Relaxed structures: P4/mmm CoPt(001) on Pm-3m ZrIr3(100)

2 cells of CoPt(001) on 1 of ZrIr3(100), with [1-10] along [010]; the film is strained by +4.3% and +4.3% in the plane and −4.8% along its normal. The learned potential PET-MAD placed the film on the substrate, for up to three pairs of terminations. DFT then relaxed up to 6 Å on each side of the interface, with the rest of the substrate held and the rest of the film rigid, and the same atoms of each slab alone.

The interface (8 Co, 9 Ir, 8 Pt and 3 Zr atoms), relaxed in r2SCAN+rVV10:
28
Lattice="3.9427 0 0 0 3.9427 0 0 0 38.4" pbc="T T F"
Ir 1.975 1.968 7.335
Zr 0.004 3.942 7.285
Ir 1.973 0 9.227
Ir 0.003 1.969 9.227
Zr 3.941 0.001 11.244
Ir 1.971 1.971 11.202
Ir 1.97 0 13.184
Ir 3.942 1.971 13.184
Zr 3.942 0 15.121
Ir 1.971 1.971 15.162
Ir 1.971 0 17.141
Ir 3.942 1.971 17.141
Co 3.942 0 18.785
Co 1.971 1.971 18.777
Pt 1.971 0 20.55
Pt 3.942 1.971 20.55
Co 3.942 0 22.31
Co 1.971 1.971 22.31
Pt 1.971 0 24.072
Pt 3.942 1.971 24.072
Co 3.942 0 25.839
Co 1.971 1.971 25.839
Pt 1.971 0 27.606
Pt 3.942 1.971 27.606
Co 3.942 0 29.372
Co 1.971 1.971 29.372
Pt 1.971 0 31.14
Pt 3.942 1.971 31.14

The strained slab of P4/mmm CoPt(001) alone (8 Co and 8 Pt atoms), relaxed in r2SCAN+rVV10:
16
Lattice="3.9427 0 0 0 3.9427 0 0 0 25.6" pbc="T T F"
Co 0 0.002 6.682
Co 1.971 1.973 6.682
Pt 1.972 0.004 8.388
Pt 0.001 1.975 8.388
Co 0 0.004 10.15
Co 1.971 1.976 10.15
Pt 1.971 0.001 11.916
Pt 0 1.972 11.916
Co 0 0.001 13.684
Co 1.971 1.972 13.684
Pt 1.971 0.001 15.45
Pt 0 1.972 15.45
Co 0 0.001 17.217
Co 1.971 1.972 17.217
Pt 1.971 0.001 18.984
Pt 0 1.972 18.984

The interface (8 Co, 9 Ir, 8 Pt and 3 Zr atoms), relaxed in r2SCAN+rVV10:
28
Lattice="3.9427 0 0 0 3.9427 0 0 0 38.4" pbc="T T F"
Ir 0.003 1.973 7.245
Ir 1.976 3.937 7.245
Zr 0.003 0.002 9.127
Ir 1.973 1.97 9.087
Ir 0.002 1.971 11.087
Ir 1.973 3.941 11.088
Ir 1.973 1.97 13.05
Zr 0.002 3.942 13.048
Ir 0.002 1.97 15.031
Ir 1.973 3.941 15.031
Zr 0.002 3.942 16.907
Ir 1.973 1.97 17.059
Co 0.002 1.97 18.882
Co 1.973 3.942 18.883
Pt 1.973 1.97 20.601
Pt 0.002 3.942 20.62
Co 0.002 1.97 22.391
Co 1.973 3.942 22.392
Pt 1.973 1.97 24.162
Pt 0.002 3.942 24.162
Co 0.002 1.97 25.929
Co 1.973 3.942 25.929
Pt 1.973 1.97 27.696
Pt 0.002 3.942 27.696
Co 0.002 1.97 29.463
Co 1.973 3.942 29.463
Pt 1.973 1.97 31.23
Pt 0.002 3.942 31.23

The interface (8 Co, 9 Ir, 8 Pt and 3 Zr atoms), relaxed in r2SCAN+rVV10:
28
Lattice="3.9427 0 0 0 3.9427 0 0 0 38.4" pbc="T T F"
Ir 0.003 1.973 7.142
Ir 1.976 3.937 7.142
Zr 0.003 0.002 9.024
Ir 1.973 1.97 8.984
Ir 0.002 1.971 10.984
Ir 1.973 3.941 10.985
Ir 1.973 1.97 12.945
Zr 0.002 3.942 12.939
Ir 0.002 1.97 14.93
Ir 1.973 3.942 14.93
Zr 0.002 3.942 16.841
Ir 1.973 1.97 16.9
Pt 0.002 1.97 18.906
Pt 1.973 3.942 18.906
Co 1.973 1.97 20.665
Co 0.002 3.942 20.663
Pt 0.002 1.97 22.42
Pt 1.973 3.942 22.42
Co 1.973 1.97 24.187
Co 0.002 3.942 24.187
Pt 0.002 1.97 25.954
Pt 1.973 3.942 25.954
Co 1.973 1.97 27.721
Co 0.002 3.942 27.721
Pt 0.002 1.97 29.488
Pt 1.973 3.942 29.488
Co 1.973 1.97 31.255
Co 0.002 3.942 31.255

The strained slab of P4/mmm CoPt(001) alone (8 Co and 8 Pt atoms), relaxed in r2SCAN+rVV10:
16
Lattice="3.9427 0 0 0 3.9427 0 0 0 25.6" pbc="T T F"
Pt 1.974 0 6.714
Pt 0.003 1.972 6.714
Co 3.942 0 8.334
Co 1.971 1.972 8.334
Pt 3.937 1.97 10.183
Pt 1.966 3.942 10.183
Co 1.973 1.971 11.916
Co 0.002 3.942 11.916
Pt 0.002 1.971 13.684
Pt 1.973 3.942 13.684
Co 1.973 1.971 15.45
Co 0.002 3.942 15.45
Pt 0.002 1.971 17.217
Pt 1.973 3.942 17.217
Co 1.973 1.971 18.984
Co 0.002 3.942 18.984
